Relaxed surfaces of Pt2Ge (I4/mmm)

Miller indices refer to the conventional cell with roughly a = 4.0 Å, c = 6.3 Å. A slab's termination, or an adsorbate's site, needn't be the most stable one. Unless it was free, the lattice is the bulk crystal's, which may come from another functional.

A (001) slab (6 Ge and 12 Pt atoms), relaxed in RPBE:
18
Lattice="5.6897 0 0 0 5.6897 0 0 0 23.8952" pbc="T T F"
Ge 0 0 7.349
Pt 1.464 1.464 8.755
Pt 4.225 1.464 8.755
Pt 1.464 4.225 8.755
Pt 4.225 4.225 8.755
Ge 2.845 0 10.314
Ge 0 2.845 10.31
Pt 1.422 1.422 11.948
Pt 4.268 1.422 11.948
Pt 1.422 4.267 11.948
Pt 4.268 4.267 11.948
Ge 0 0 13.585
Ge 2.845 2.845 13.581
Pt 1.464 1.381 15.14
Pt 4.225 1.381 15.14
Pt 1.464 4.309 15.14
Pt 4.225 4.309 15.14
Ge 0 2.845 16.547

A (001) slab with O added as an adsorbate (12 Ge, 1 O and 24 Pt atoms), relaxed in RPBE with the first 22 atoms held:
37
Lattice="5.6897 5.6897 0 -5.6897 5.6897 0 0 0 23.8952" pbc="T T F"
Ge 0 0 6.099
Ge 0 5.69 6.099
Pt -1.464 1.464 7.505
Pt 1.464 1.464 7.505
Pt -4.225 4.225 7.505
Pt -1.464 4.225 7.505
Pt 1.464 4.225 7.505
Pt 4.225 4.225 7.505
Pt -1.464 7.154 7.505
Pt 1.464 7.154 7.505
Ge 0 2.845 9.06
Ge -2.845 5.69 9.064
Ge 2.845 5.69 9.064
Ge 0 8.535 9.06
Pt -1.422 1.422 10.698
Pt 1.422 1.422 10.698
Pt -4.268 4.267 10.698
Pt -1.422 4.267 10.698
Pt 1.422 4.267 10.698
Pt 4.268 4.267 10.698
Pt -1.422 7.112 10.698
Pt 1.422 7.112 10.698
Ge -2.81 2.846 12.345
Ge 2.809 2.845 12.345
Ge 0 0.034 12.351
Ge 0 5.656 12.351
Pt -4.212 4.323 13.866
Pt -1.458 4.299 13.946
Pt 1.457 4.299 13.946
Pt 4.21 4.323 13.865
Pt -4.234 7.082 13.946
Pt -1.48 7.057 13.865
Pt 1.479 7.057 13.866
Pt 4.232 7.082 13.946
Ge -0.002 8.536 15.244
Ge -0.001 2.846 15.421
O 0.002 2.838 17.095

A (001) slab with O added as an adsorbate (12 Ge, 1 O and 24 Pt atoms), relaxed in RPBE with the first 22 atoms held:
37
Lattice="5.6897 5.6897 0 -5.6897 5.6897 0 0 0 23.8952" pbc="T T F"
Ge 0 0 6.099
Ge 0 5.69 6.099
Pt -1.464 1.464 7.505
Pt 1.464 1.464 7.505
Pt -4.225 4.225 7.505
Pt -1.464 4.225 7.505
Pt 1.464 4.225 7.505
Pt 4.225 4.225 7.505
Pt -1.464 7.154 7.505
Pt 1.464 7.154 7.505
Ge 0 2.845 9.06
Ge -2.845 5.69 9.064
Ge 2.845 5.69 9.064
Ge 0 8.535 9.06
Pt -1.422 1.422 10.698
Pt 1.422 1.422 10.698
Pt -4.268 4.267 10.698
Pt -1.422 4.267 10.698
Pt 1.422 4.267 10.698
Pt 4.268 4.267 10.698
Pt -1.422 7.112 10.698
Pt 1.422 7.112 10.698
Ge -0.011 0.013 12.331
Ge -2.829 2.838 12.324
Ge 2.827 2.862 12.316
Ge 0.016 5.672 12.321
Pt -1.472 7.071 13.819
Pt -4.21 4.32 13.879
Pt -1.447 4.281 13.857
Pt 1.477 4.32 13.894
Pt 4.233 4.315 13.867
Pt -4.257 7.089 13.852
Pt 1.467 7.082 13.859
Pt 4.219 7.07 13.926
Ge 0.016 2.861 15.317
Ge 0.054 8.587 15.306
O -1.135 7.419 15.938

A (001) slab with CO added as an adsorbate (1 C, 12 Ge, 1 O and 24 Pt atoms), relaxed in RPBE with the first 22 atoms held:
38
Lattice="5.6897 5.6897 0 -5.6897 5.6897 0 0 0 23.8952" pbc="T T F"
Ge 0 0 6.099
Ge 0 5.69 6.099
Pt -1.464 1.464 7.505
Pt 1.464 1.464 7.505
Pt -4.225 4.225 7.505
Pt -1.464 4.225 7.505
Pt 1.464 4.225 7.505
Pt 4.225 4.225 7.505
Pt -1.464 7.154 7.505
Pt 1.464 7.154 7.505
Ge 0 2.845 9.06
Ge -2.845 5.69 9.064
Ge 2.845 5.69 9.064
Ge 0 8.535 9.06
Pt -1.422 1.422 10.698
Pt 1.422 1.422 10.698
Pt -4.268 4.267 10.698
Pt -1.422 4.267 10.698
Pt 1.422 4.267 10.698
Pt 4.268 4.267 10.698
Pt -1.422 7.112 10.698
Pt 1.422 7.112 10.698
Ge 2.844 2.857 12.327
Ge 0.013 5.69 12.332
Ge 5.676 5.69 12.333
Ge 2.844 8.523 12.327
Pt 1.445 4.288 13.893
Pt 4.245 4.287 13.892
Pt 1.445 7.092 13.893
Pt 4.246 7.094 13.893
Pt -4.234 4.3 13.955
Pt -1.456 4.3 13.956
Pt -4.234 7.08 13.956
Pt -1.456 7.08 13.958
C -2.836 5.694 15.055
Ge 0.002 2.846 15.402
Ge 0.001 8.536 15.402
O -2.842 5.691 16.259

A (001) slab with CO added as an adsorbate (1 C, 12 Ge, 1 O and 24 Pt atoms), relaxed in RPBE with the first 22 atoms held:
38
Lattice="5.6897 5.6897 0 -5.6897 5.6897 0 0 0 23.8952" pbc="T T F"
Ge 0 0 6.099
Ge 0 5.69 6.099
Pt -1.464 1.464 7.505
Pt 1.464 1.464 7.505
Pt -4.225 4.225 7.505
Pt -1.464 4.225 7.505
Pt 1.464 4.225 7.505
Pt 4.225 4.225 7.505
Pt -1.464 7.154 7.505
Pt 1.464 7.154 7.505
Ge 0 2.845 9.06
Ge -2.845 5.69 9.064
Ge 2.845 5.69 9.064
Ge 0 8.535 9.06
Pt -1.422 1.422 10.698
Pt 1.422 1.422 10.698
Pt -4.268 4.267 10.698
Pt -1.422 4.267 10.698
Pt 1.422 4.267 10.698
Pt 4.268 4.267 10.698
Pt -1.422 7.112 10.698
Pt 1.422 7.112 10.698
Ge 2.845 2.879 12.315
Ge 0.026 5.706 12.323
Ge 5.664 5.706 12.323
Ge 2.845 8.511 12.331
Pt -4.236 7.089 13.837
Pt -1.454 7.089 13.838
Pt 1.439 4.296 13.889
Pt 4.25 4.297 13.889
Pt 1.458 7.076 13.918
Pt 4.232 7.077 13.918
Pt -4.246 4.302 14.031
Pt -1.445 4.303 14.033
Ge 0.093 2.768 15.387
C -2.846 4.783 15.427
Ge -0.092 8.458 15.387
O -2.848 5.054 16.574
